Relaxed surfaces of InCu5Pt6 (C2/m)

Miller indices refer to the conventional cell with roughly a = 8.8 Å, b = 8.2 Å, c = 4.8 Å, beta = 100.4°. A slab's termination, or an adsorbate's site, needn't be the most stable one. Unless it was free, the lattice is the bulk crystal's, which may come from another functional.

A (100) slab with O2H added as an adsorbate (Cu20HIn4O2Pt24), relaxed in RPBE with the first 24 atoms held:
51
Lattice="4.8524 8.3933 0 -4.8524 8.3933 0 0 0 20.9955" pbc="T T F"
Pt -0.041 2.761 5.984
Pt -2.418 4.197 5.992
Pt -0.041 5.633 5.984
Pt -2.468 7.003 6.021
Pt 2.385 7.003 6.021
Pt -0.04 8.393 6.011
Pt 4.813 8.393 6.011
Pt -2.468 9.783 6.021
Pt 2.385 9.783 6.021
Pt -0.041 11.154 5.984
Pt -2.418 12.59 5.992
Pt -0.041 14.026 5.984
In 0.786 4.197 8.156
Cu -1.64 5.684 8.156
Cu 3.213 5.684 8.156
Cu -4.066 7.069 8.156
Cu 0.786 7.069 8.156
Cu -1.64 8.393 8.156
Cu 3.213 8.393 8.156
Cu -4.066 9.717 8.156
Cu 0.786 9.717 8.156
Cu -1.64 11.103 8.156
Cu 3.213 11.103 8.156
In 0.786 12.59 8.156
Pt 4.035 7.008 10.345
Pt -3.236 8.397 10.346
Pt 1.617 8.389 10.345
Pt -0.816 9.779 10.345
Pt -0.872 12.59 10.333
Pt -0.87 4.196 10.382
Pt -3.244 5.635 10.392
Pt 1.601 5.633 10.387
Pt -0.819 6.992 10.376
Pt 4.034 9.796 10.375
Pt -3.249 11.153 10.384
Pt 1.61 11.154 10.393
Cu 2.454 6.935 12.533
Cu -2.445 7.02 12.514
Cu -2.393 9.85 12.533
Cu 2.408 9.771 12.513
Cu -0.063 11.247 12.502
Cu -2.383 12.588 12.516
Cu -0.07 13.934 12.501
Cu 0.1 2.799 12.569
Cu 0.083 5.591 12.568
Cu 2.236 12.599 12.574
In -4.843 8.382 12.885
In 0.014 8.404 12.887
O -0.913 4.194 13.725
O -0.843 4.319 15.255
H -1.263 3.471 15.497

A (100) slab with O2H added as an adsorbate (Cu20HIn4O2Pt24), relaxed in RPBE with the first 24 atoms held:
51
Lattice="4.8524 8.3933 0 -4.8524 8.3933 0 0 0 20.9955" pbc="T T F"
Pt -0.041 2.761 5.984
Pt -2.418 4.197 5.992
Pt -0.041 5.633 5.984
Pt -2.468 7.003 6.021
Pt 2.385 7.003 6.021
Pt -0.04 8.393 6.011
Pt 4.813 8.393 6.011
Pt -2.468 9.783 6.021
Pt 2.385 9.783 6.021
Pt -0.041 11.154 5.984
Pt -2.418 12.59 5.992
Pt -0.041 14.026 5.984
In 0.786 4.197 8.156
Cu -1.64 5.684 8.156
Cu 3.213 5.684 8.156
Cu -4.066 7.069 8.156
Cu 0.786 7.069 8.156
Cu -1.64 8.393 8.156
Cu 3.213 8.393 8.156
Cu -4.066 9.717 8.156
Cu 0.786 9.717 8.156
Cu -1.64 11.103 8.156
Cu 3.213 11.103 8.156
In 0.786 12.59 8.156
Pt -0.875 4.199 10.34
Pt -0.824 9.764 10.344
Pt 4.031 9.781 10.329
Pt 1.618 5.631 10.355
Pt -0.814 6.998 10.371
Pt 4.049 7.004 10.414
Pt -3.242 8.378 10.444
Pt 1.621 8.385 10.361
Pt -3.25 11.143 10.351
Pt 1.599 11.147 10.352
Pt -0.875 12.574 10.372
Pt 1.598 14.013 10.41
Cu -0.007 2.888 12.508
Cu 2.362 4.184 12.522
Cu 0.038 5.497 12.508
Cu 2.406 6.902 12.528
Cu -2.379 9.944 12.527
Cu 2.41 9.87 12.534
Cu -0.008 11.187 12.509
Cu 2.458 12.463 12.499
Cu -2.223 6.813 12.573
Cu -0.122 13.779 12.555
In -0.054 0.148 12.869
In 0.041 8.391 12.893
O 1.002 15.015 13.791
O -3.762 6.574 15.315
H 1.208 14.004 15.436
